Relaxed surfaces of LaAuSn (F-43m)

Miller indices refer to the conventional cell with roughly a = 6.9 Å. A slab's termination, or an adsorbate's site, needn't be the most stable one. Unless it was free, the lattice is the bulk crystal's, which may come from another functional.

A (100) slab (8 Au, 8 La and 8 Sn atoms), relaxed in r2SCAN:
24
Lattice="6.9678 0 0 0 6.9678 0 0 0 29.5755" pbc="T T F"
Au 1.742 5.226 8.571
Sn 6.934 0.034 9.601
La 3.666 0.182 9.563
La 6.786 3.302 9.563
Sn 3.518 3.45 9.601
Au 1.742 1.742 11.303
Au 5.226 5.226 11.303
Sn 3.496 0.012 13.021
Sn 6.956 3.472 13.021
La 3.477 3.491 13.067
La 0.007 6.961 13.067
Au 5.226 1.742 14.774
Au 1.742 5.226 14.801
La 3.491 0.007 16.509
La 6.961 3.477 16.509
Sn 3.472 3.496 16.554
Sn 0.012 6.956 16.554
Au 1.742 1.742 18.273
Au 5.226 5.226 18.273
Sn 0.034 3.518 19.974
La 3.302 3.666 20.013
La 0.182 6.786 20.013
Sn 3.45 6.934 19.974
Au 5.226 1.742 21.005

A (100) slab (4 Au, 4 La and 4 Sn atoms), relaxed in r2SCAN with the first 6 atoms held:
12
Lattice="4.927 0 0 0 4.927 0 0 0 27.8336" pbc="T T F"
Au 2.463 0 11.304
Sn 0 0 13.046
La 2.463 2.463 13.046
Au 0 2.463 14.788
La 0 0 16.53
Sn 2.463 2.463 16.53
Au 0 2.463 8.137
Sn 2.463 2.463 9.472
La 0 0 9.626
Au 2.463 0 18.268
Sn 0 0 19.963
La 2.463 2.463 20.025

A (110) slab (6 Au, 6 La and 6 Sn atoms), relaxed in r2SCAN:
18
Lattice="4.927 0 0 0 6.9678 0 0 0 27.9574" pbc="T T F"
Sn 0 0.033 7.744
La 0 3.54 7.83
Au 2.463 1.659 7.983
Sn 2.463 3.515 10.234
Au 0 5.201 10.258
La 2.463 6.965 10.307
La 0 3.479 12.743
Au 2.463 1.745 12.764
Sn 0 6.961 12.756
Sn 2.463 3.477 15.201
Au 0 5.229 15.193
La 2.463 6.963 15.215
Sn 0 0.032 17.723
Au 2.463 1.717 17.7
La 0 3.481 17.65
Au 0 5.143 19.974
La 2.463 0.056 20.128
Sn 2.463 3.517 20.213

A (111) slab (4 Au, 4 La and 4 Sn atoms), relaxed in r2SCAN with the first 6 atoms held:
12
Lattice="4.927 0 0 -2.4635 4.2669 0 0 0 29.7199" pbc="T T F"
La 2.463 1.422 11.843
Au 0 0 12.849
Sn 0 2.845 13.854
La 0 0 15.866
Au 0 2.845 16.871
Sn 2.463 1.422 17.877
La 0 2.845 7.951
Au 2.463 1.422 8.719
Sn 0 0 9.874
La 0 2.845 19.911
Au 2.463 1.422 21.021
Sn 0 0 21.563

A (331) slab (10 Au, 10 La and 10 Sn atoms), relaxed in r2SCAN with the first 12 atoms held:
30
Lattice="4.927 0 0 2.4635 10.738 0 0 0 30.8259" pbc="T T F"
La 4.927 4.521 12.616
Au 2.463 2.826 13.015
Sn 4.927 1.13 13.415
La 2.463 8.477 14.214
Au 4.927 6.782 14.614
Sn 2.463 5.086 15.013
La 2.463 1.695 15.813
Au 0 0 16.212
Sn 4.927 9.043 16.612
La 4.927 5.652 17.411
Au 2.463 3.956 17.811
Sn 4.927 2.261 18.21
Au 2.463 0.731 8.013
La 4.928 2.949 8.321
Sn 2.462 10.398 8.473
La 2.462 7.272 9.388
Au 4.925 5.625 9.697
Sn 2.464 3.912 10.289
La 2.463 0.589 10.978
Au 2.463 9.564 11.4
Sn 4.926 7.899 11.775
La 2.465 9.721 19.119
Au 4.928 7.942 19.417
Sn 2.464 6.227 19.779
La 2.464 2.404 20.525
Sn 4.927 9.982 21.632
Au 4.927 0.789 21.705
Au 2.464 4.851 22.244
La 4.927 6.777 22.169
Sn 4.928 3.498 22.623
